Relaxed structures: I4/mmm Ba3In2O6(001) on I-42m Cu2CdGeTe4(001)

2 cells of Ba3In2O6(001) on 1 of Cu2CdGeTe4(001), with [110] along [100]; the film is strained by +3.8% and +3.8% in the plane and −2.6% along its normal. The learned potential PET-MAD placed the film on the substrate, for up to three pairs of terminations. DFT then relaxed up to 6 Å on each side of the interface, with the rest of the substrate held and the rest of the film rigid, and the same atoms of each slab alone.

The interface (18 Ba, 4 Cd, 8 Cu, 4 Ge, 12 In, 36 O and 16 Te atoms), relaxed in r2SCAN+rVV10:
98
Lattice="6.1527 0 0 0 6.1527 0 0 0 67.2" pbc="T T F"
Cu 3.08 0.031 6.884
Te 4.927 1.585 6.925
Te 1.264 4.595 6.926
Cd 3.074 3.067 8.499
Ge 6.15 6.15 8.615
Te 1.471 1.457 10.225
Te 4.674 4.692 10.223
Cu 3.076 0 11.557
Cu 0 3.076 11.557
Te 4.527 1.626 12.898
Te 1.626 4.527 12.898
Cd 0 0 14.542
Ge 3.076 3.076 14.542
Te 1.626 1.626 16.186
Te 4.527 4.527 16.186
Cu 3.076 0 17.526
Cu 0 3.076 17.526
Te 4.702 1.45 18.867
Te 1.45 4.702 18.867
Ge 0 0 20.511
Cd 3.076 3.076 20.511
Te 1.45 1.45 22.155
Te 4.702 4.702 22.155
Cu 3.076 0 23.495
Cu 0 3.076 23.495
Te 4.555 1.599 24.824
Te 1.612 4.537 24.833
Ge 3.097 3.075 26.435
Cd 6.135 6.116 26.54
Te 1.654 1.652 28.072
Te 4.318 4.64 28.172
Cu 6.067 3.2 29.192
O 0.292 2.809 31.017
O 3.612 0.277 31.059
Ba 0.06 0.048 31.328
Ba 3.202 2.839 31.277
In 3.282 6.087 33.033
In 0.2 3.041 33.075
O 1.751 4.558 33.282
O 4.847 4.585 33.342
O 1.761 1.486 33.375
O 4.867 1.519 33.469
Ba 3.304 3.025 35.144
Ba 0.223 6.117 35.156
O 1.761 1.494 36.909
O 4.841 1.492 36.908
O 1.764 4.569 36.908
O 4.838 4.57 36.909
In 0.224 3.032 37.262
In 3.3 6.109 37.262
Ba 3.3 3.034 38.959
Ba 0.224 6.11 38.959
O 0.223 3.032 39.321
O 3.299 6.108 39.321
O 3.3 3.029 41.46
O 0.224 6.105 41.46
Ba 0.222 3.034 41.821
Ba 3.299 6.11 41.821
In 3.299 3.031 43.518
In 0.223 6.108 43.518
O 1.763 1.491 43.871
O 4.838 1.494 43.871
O 1.762 4.571 43.871
O 4.839 4.568 43.871
Ba 0.223 3.032 45.638
Ba 3.299 6.108 45.638
O 1.764 1.492 47.405
O 4.838 1.494 47.407
O 1.761 4.57 47.407
O 4.841 4.569 47.405
In 3.3 3.032 47.759
In 0.224 6.109 47.759
Ba 0.224 3.034 49.456
Ba 3.3 6.11 49.456
O 3.299 3.032 49.818
O 0.223 6.108 49.818
O 0.224 3.029 51.957
O 3.3 6.105 51.957
Ba 3.299 3.034 52.318
Ba 0.222 6.11 52.318
In 0.223 3.031 54.016
In 3.299 6.108 54.016
O 1.762 1.494 54.368
O 4.839 1.491 54.368
O 1.763 4.568 54.368
O 4.838 4.571 54.368
Ba 3.299 3.031 56.139
Ba 0.222 6.107 56.139
O 1.761 1.494 57.915
O 4.841 1.495 57.917
O 1.765 4.571 57.917
O 4.838 4.57 57.915
In 0.228 3.035 58.277
In 3.304 6.112 58.277
Ba 3.307 3.032 59.956
Ba 0.231 6.109 59.956
O 0.22 3.038 60.314
O 3.297 6.114 60.314

The strained slab of I4/mmm Ba3In2O6(001) alone (18 Ba, 12 In and 36 O atoms), relaxed in r2SCAN+rVV10:
66
Lattice="6.1527 0 0 0 6.1527 0 0 0 43.2" pbc="T T F"
O 3.587 0.239 6.953
O 6.099 2.749 6.954
Ba 0.072 0.117 7.279
Ba 3.463 2.873 7.279
In 0.244 3.049 8.954
In 3.289 6.092 8.954
O 1.766 4.57 9.216
O 1.767 1.494 9.299
O 4.842 4.569 9.301
O 4.844 1.493 9.427
Ba 3.31 3.023 11.094
Ba 0.22 6.113 11.094
O 1.763 1.491 12.86
O 4.843 1.489 12.859
O 1.766 4.566 12.859
O 4.84 4.567 12.86
In 0.226 3.029 13.213
In 3.302 6.106 13.213
Ba 3.302 3.031 14.909
Ba 0.226 6.108 14.909
O 0.225 3.029 15.271
O 3.301 6.105 15.271
O 3.302 3.026 17.411
O 0.226 6.102 17.411
Ba 0.224 3.031 17.772
Ba 3.301 6.107 17.772
In 3.301 3.029 19.469
In 0.225 6.105 19.469
O 1.765 1.488 19.822
O 4.84 1.491 19.821
O 1.764 4.568 19.821
O 4.841 4.565 19.822
Ba 0.225 3.029 21.589
Ba 3.301 6.105 21.589
O 1.766 1.489 23.356
O 4.84 1.491 23.357
O 1.763 4.567 23.357
O 4.843 4.566 23.356
In 3.302 3.029 23.71
In 0.226 6.106 23.71
Ba 0.226 3.031 25.407
Ba 3.302 6.108 25.407
O 3.301 3.029 25.769
O 0.225 6.105 25.769
O 0.226 3.026 27.908
O 3.302 6.102 27.908
Ba 3.301 3.031 28.269
Ba 0.224 6.107 28.269
In 0.225 3.029 29.966
In 3.301 6.105 29.966
O 1.764 1.491 30.319
O 4.841 1.488 30.319
O 1.765 4.565 30.319
O 4.84 4.568 30.319
Ba 3.301 3.028 32.089
Ba 0.224 6.104 32.089
O 1.763 1.491 33.866
O 4.843 1.492 33.867
O 1.767 4.569 33.867
O 4.84 4.567 33.866
In 0.23 3.032 34.228
In 3.306 6.109 34.228
Ba 3.309 3.029 35.907
Ba 0.233 6.106 35.907
O 0.222 3.035 36.265
O 3.299 6.112 36.265
